Relaxed surfaces of Mn3Ge (Pm-3m)

Miller indices refer to the conventional cell with roughly a = 3.7 Å. A slab's termination, or an adsorbate's site, needn't be the most stable one. Unless it was free, the lattice is the bulk crystal's, which may come from another functional.

A (111) slab (8 Ge and 24 Mn atoms), relaxed in RPBE with the first 16 atoms held:
32
Lattice="5.3325 0 0 0 9.1065 0 0 0 20.8754" pbc="T T F"
Mn 0 4.414 5.818
Mn 2.666 8.968 5.818
Ge 2.666 4.307 5.853
Ge 0 8.86 5.853
Mn 1.317 2.068 5.959
Mn 4.016 2.068 5.959
Mn 1.35 6.621 5.959
Mn 3.983 6.621 5.959
Mn 0 1.516 8.051
Mn 1.333 3.699 8.119
Mn 3.999 3.699 8.119
Mn 2.666 6.07 8.051
Mn 1.333 8.252 8.119
Mn 3.999 8.252 8.119
Ge 2.666 1.362 8.163
Ge 0 5.915 8.163
Mn 2.666 3.034 10.219
Mn 0 7.588 10.219
Mn 1.326 0.654 10.293
Mn 4.007 0.654 10.293
Ge 0 2.896 10.275
Mn 1.341 5.207 10.293
Mn 3.992 5.207 10.293
Ge 2.666 7.449 10.275
Mn 2.666 0.093 12.385
Mn 1.326 2.269 12.437
Mn 4.007 2.269 12.437
Mn 0 4.646 12.385
Mn 1.34 6.823 12.437
Mn 3.992 6.823 12.437
Ge 2.666 4.512 12.639
Ge 0 9.065 12.639

A (111) slab with N added as an adsorbate (8 Ge, 24 Mn and 1 N atoms, net moment 1.9 μB), relaxed in RPBE with the first 16 atoms held:
33
Lattice="5.3325 0 0 0 9.1065 0 0 0 20.8754" pbc="T T F"
Ge 2.666 4.552 5.733
Ge 0 9.105 5.733
Mn 1.331 2.307 5.913
Mn 4.002 2.307 5.913
Mn 1.336 6.86 5.913
Mn 3.997 6.86 5.913
Mn 2.666 0.134 5.992
Mn 0 4.687 5.992
Mn 1.333 0.707 8.095
Mn 3.999 0.707 8.095
Ge 0 2.923 8.051
Mn 1.333 5.26 8.095
Mn 3.999 5.26 8.095
Ge 2.666 7.476 8.051
Mn 2.666 3.078 8.163
Mn 0 7.631 8.163
Ge 2.666 1.433 10.226
Mn 1.338 3.773 10.235
Mn 3.994 3.773 10.235
Ge 0 5.975 10.203
Mn 1.33 8.337 10.213
Mn 4.003 8.337 10.213
Mn 0 1.556 10.312
Mn 2.666 6.129 10.297
Mn 1.301 2.26 12.431
Mn 4.032 2.26 12.431
Ge 2.666 4.483 12.397
Mn 1.355 6.783 12.374
Mn 3.977 6.783 12.374
Ge 0 8.984 12.422
Mn 2.666 0.066 12.523
Mn 0 4.587 12.554
N 0 3.001 13.473

A (111) slab (8 Ge and 24 Mn atoms), relaxed in RPBE with the first 16 atoms held:
32
Lattice="5.3325 0 0 0 9.1065 0 0 0 20.8754" pbc="T T F"
Ge 2.666 4.552 5.733
Ge 0 9.105 5.733
Mn 1.331 2.307 5.913
Mn 4.002 2.307 5.913
Mn 1.336 6.86 5.913
Mn 3.997 6.86 5.913
Mn 2.666 0.134 5.992
Mn 0 4.687 5.992
Mn 1.333 0.707 8.095
Mn 3.999 0.707 8.095
Ge 0 2.923 8.051
Mn 1.333 5.26 8.095
Mn 3.999 5.26 8.095
Ge 2.666 7.476 8.051
Mn 2.666 3.078 8.163
Mn 0 7.631 8.163
Ge 2.666 1.414 10.189
Ge 0 5.967 10.189
Mn 0 1.546 10.336
Mn 1.345 3.774 10.253
Mn 3.987 3.774 10.253
Mn 2.666 6.099 10.335
Mn 1.321 8.327 10.252
Mn 4.011 8.327 10.252
Mn 1.316 2.143 12.401
Mn 4.017 2.143 12.401
Mn 1.351 6.696 12.398
Mn 3.982 6.696 12.398
Ge 2.666 4.377 12.525
Mn 0 4.493 12.547
Ge 0 8.929 12.522
Mn 2.666 9.046 12.545

A (111) slab (10 Ge and 30 Mn atoms), relaxed in r2SCAN with the first 8 atoms held:
40
Lattice="5.4251 0 0 0 9.2635 0 0 0 23.1558" pbc="T T F"
Ge 2.713 1.397 11.537
Ge 0 6.029 11.537
Mn 0 1.509 11.618
Mn 1.356 3.772 11.581
Mn 4.069 3.772 11.581
Mn 2.713 6.141 11.618
Mn 1.356 8.404 11.581
Mn 4.069 8.404 11.581
Ge 0 0.03 7.031
Ge 2.713 4.661 7.031
Mn 1.347 2.373 7.114
Mn 4.078 2.373 7.114
Mn 1.366 7.005 7.114
Mn 4.059 7.005 7.114
Mn 2.713 0.117 7.17
Mn 0 4.748 7.17
Mn 1.348 0.754 9.367
Mn 4.077 0.754 9.367
Ge 0 3.022 9.365
Mn 2.713 3.126 9.402
Mn 1.364 5.385 9.367
Mn 4.061 5.385 9.367
Ge 2.713 7.654 9.365
Mn 0 7.758 9.402
Ge 2.713 4.432 13.734
Ge 0 9.064 13.734
Mn 1.357 2.173 13.791
Mn 4.068 2.173 13.791
Mn 0 4.519 13.836
Mn 1.356 6.805 13.791
Mn 4.069 6.805 13.791
Mn 2.713 9.15 13.836
Mn 1.375 0.577 16.027
Mn 4.05 0.577 16.027
Ge 0 2.845 16.031
Mn 1.337 5.209 16.027
Mn 4.088 5.209 16.027
Ge 2.713 7.477 16.031
Mn 2.713 2.934 16.109
Mn 0 7.566 16.109

A (110) slab (8 Ge and 24 Mn atoms), relaxed in r2SCAN:
32
Lattice="5.4251 0 0 0 7.5088 0 0 0 25.1302" pbc="T T F"
Mn 1.335 2.768 7.134
Mn 4.09 2.768 7.134
Mn 0 4.79 8.328
Mn 0 0.838 8.355
Ge 2.713 0.826 8.435
Ge 2.713 4.604 8.432
Mn 1.355 2.772 9.838
Mn 4.07 2.772 9.838
Mn 1.375 6.473 9.768
Mn 4.05 6.473 9.768
Ge 0 0.794 11.152
Mn 2.713 0.947 11.159
Ge 0 4.552 11.201
Mn 2.713 4.692 11.216
Mn 1.356 6.509 12.533
Mn 4.069 6.509 12.533
Mn 1.356 2.755 12.567
Mn 4.069 2.755 12.567
Ge 2.713 0.798 13.899
Mn 0 0.938 13.884
Ge 2.713 4.549 13.948
Mn 0 4.701 13.941
Mn 1.338 2.718 15.332
Mn 4.087 2.718 15.332
Mn 1.357 6.527 15.262
Mn 4.068 6.527 15.262
Ge 0 0.85 16.668
Ge 0 4.581 16.665
Mn 2.713 4.592 16.745
Mn 2.713 1.036 16.772
Mn 1.378 6.523 17.966
Mn 4.047 6.523 17.966

A (100) slab (4 Ge and 12 Mn atoms, net moment 2 μB), relaxed in r2SCAN with the first 8 atoms held:
16
Lattice="3.8361 0 0 0 3.8361 0 0 0 27.4939" pbc="T T F"
Ge 0 0 10.894
Mn 1.918 1.918 11.033
Mn 1.918 0 12.845
Mn 0 1.918 12.845
Ge 0 0 14.649
Mn 1.918 1.918 14.787
Mn 1.918 0 16.6
Mn 0 1.918 16.6
Mn 1.918 1.918 7.114
Ge 0 0 7.165
Mn 1.918 0 9.051
Mn 0 1.918 9.051
Ge 0 0 18.368
Mn 1.918 1.918 18.525
Mn 1.918 0 20.353
Mn 0 1.918 20.353

A (221) slab (10 Ge and 30 Mn atoms, net moment 0.3 μB), relaxed in r2SCAN with the first 16 atoms held:
40
Lattice="5.4251 0 0 2.7125 7.9837 0 0 0 26.4201" pbc="T T F"
Mn 1.356 0.385 10.967
Mn 4.069 0.385 10.967
Ge 2.713 6.073 11.58
Mn 5.425 6.203 11.627
Mn 1.356 3.916 12.242
Mn 4.069 3.916 12.242
Ge 5.425 1.621 12.855
Mn 2.713 1.751 12.902
Mn 4.069 7.447 13.518
Mn 6.781 7.447 13.518
Ge 5.425 5.152 14.131
Mn 2.713 5.282 14.178
Mn 1.356 2.995 14.794
Mn 4.069 2.995 14.794
Ge 2.713 0.699 15.406
Mn 5.425 0.829 15.453
Mn 4.05 5.837 7.136
Mn 6.8 5.837 7.136
Ge 5.425 3.506 7.664
Mn 2.713 3.624 7.721
Mn 1.355 1.277 8.303
Mn 4.07 1.277 8.303
Ge 5.425 7.056 9.015
Mn 2.713 7.124 9.078
Mn 4.08 4.842 9.691
Mn 6.77 4.842 9.691
Ge 2.713 2.556 10.309
Mn 5.425 2.674 10.311
Mn 4.068 6.542 16.082
Mn 6.782 6.542 16.082
Ge 2.713 4.218 16.653
Mn 5.425 4.364 16.712
Mn 1.343 2.04 17.385
Mn 4.082 2.04 17.385
Ge 2.713 7.747 18.052
Mn 5.425 7.939 18.166
Mn 4.092 5.593 18.672
Mn 6.758 5.593 18.672
Ge 5.425 3.412 19.207
Mn 2.713 3.29 19.384
